Relaxed structures: LaBr2I

In LaBr2I, a fraction x of the I atoms was replaced by Cl. Every composition used one cell of 8 atoms with 2 of these sites, and the atoms and the lattice relaxed.

LaBr2I (Cmcm), relaxed in LDA (Quantum ESPRESSO) (doubtful: it relaxed to a cell whose proportions differ from the given one's by over 8%):
{"group": "Cmcm", "cell": {"a": 4.446, "b": 11.805, "c": 9.053}, "sites": [["Br", "8f", 0, 0.1473, 0.06], ["I", "4c", 0, 0.4402, 0.25], ["La", "4c", 0, 0.2591, 0.75]]}

LaBr2I (Cmcm), relaxed in r2SCAN (VASP):
{"group": "Cmcm", "cell": {"a": 4.354, "b": 13.679, "c": 9.404}, "sites": [["Br", "8f", 0, 0.1565, 0.0678], ["I", "4c", 0, 0.4284, 0.25], ["La", "4c", 0, 0.2434, 0.75]]}

LaBr2I (Cmcm), relaxed in HSE06 (our DFT code) (doubtful: it relaxed to a cell whose proportions differ from the given one's by over 8%):
{"group": "Cmcm", "cell": {"a": 4.319, "b": 14.981, "c": 9.382}, "sites": [["Br", "8f", 0, 0.1648, 0.0695], ["I", "4c", 0, 0.4153, 0.25], ["La", "4c", 0, 0.2407, 0.75]]}

LaBr2I (Cmcm), relaxed in HISS (our DFT code) (doubtful: it relaxed to a cell whose proportions differ from the given one's by over 8%):
{"group": "Cmcm", "cell": {"a": 4.338, "b": 14.315, "c": 9.345}, "sites": [["Br", "8f", 0, 0.1613, 0.0686], ["I", "4c", 0, 0.4217, 0.25], ["La", "4c", 0, 0.2414, 0.75]]}

La2Br4ICl (Amm2), relaxed in LDA (Quantum ESPRESSO) (doubtful: it relaxed to a cell whose proportions differ from the given one's by over 8%):
{"group": "Amm2", "cell": {"a": 9.072, "b": 4.218, "c": 12.22}, "sites": [["Br", "4c", 0.1907, 0, 0.1408], ["Br", "4c", 0.3143, 0, 0.8541], ["Cl", "2b", 0.5, 0, 0.5904], ["I", "2a", 0, 0, 0.4353], ["La", "2a", 0, 0, 0.744], ["La", "2b", 0.5, 0, 0.2407]]}

La2Br4ICl (Amm2), relaxed in HSE06 (our DFT code) (doubtful: it relaxed to a cell whose proportions differ from the given one's by over 8%):
{"group": "Amm2", "cell": {"a": 9.327, "b": 4.252, "c": 14.818}, "sites": [["Br", "4c", 0.1831, 0, 0.1563], ["Br", "4c", 0.3176, 0, 0.8356], ["Cl", "2b", 0.5, 0, 0.613], ["I", "2a", 0, 0, 0.4129], ["La", "2a", 0, 0, 0.7543], ["La", "2b", 0.5, 0, 0.2362]]}

La2Br4ICl (Amm2), relaxed in HISS (our DFT code):
{"group": "Amm2", "cell": {"a": 9.289, "b": 4.265, "c": 14.316}, "sites": [["Br", "4c", 0.184, 0, 0.1535], ["Br", "4c", 0.317, 0, 0.8382], ["Cl", "2b", 0.5, 0, 0.609], ["I", "2a", 0, 0, 0.4177], ["La", "2a", 0, 0, 0.7537], ["La", "2b", 0.5, 0, 0.2361]]}

LaBr2Cl (Cmcm), relaxed in LDA (Quantum ESPRESSO):
{"group": "Cmcm", "cell": {"a": 4.11, "b": 12.052, "c": 8.991}, "sites": [["Br", "8f", 0, 0.1383, 0.0627], ["Cl", "4c", 0, 0.4121, 0.25], ["La", "4c", 0, 0.2419, 0.75]]}

LaBr2Cl (Cmcm), relaxed in r2SCAN (VASP):
{"group": "Cmcm", "cell": {"a": 4.196, "b": 12.87, "c": 9.256}, "sites": [["Br", "8f", 0, 0.1428, 0.0637], ["Cl", "4c", 0, 0.4026, 0.25], ["La", "4c", 0, 0.2419, 0.75]]}

LaBr2Cl (Cmcm), relaxed in HSE06 (our DFT code):
{"group": "Cmcm", "cell": {"a": 4.199, "b": 13.963, "c": 9.241}, "sites": [["Br", "8f", 0, 0.1508, 0.0641], ["Cl", "4c", 0, 0.3893, 0.25], ["La", "4c", 0, 0.2423, 0.75]]}

LaBr2Cl (Cmcm), relaxed in HISS (our DFT code):
{"group": "Cmcm", "cell": {"a": 4.208, "b": 13.667, "c": 9.206}, "sites": [["Br", "8f", 0, 0.1491, 0.0635], ["Cl", "4c", 0, 0.3917, 0.25], ["La", "4c", 0, 0.2424, 0.75]]}
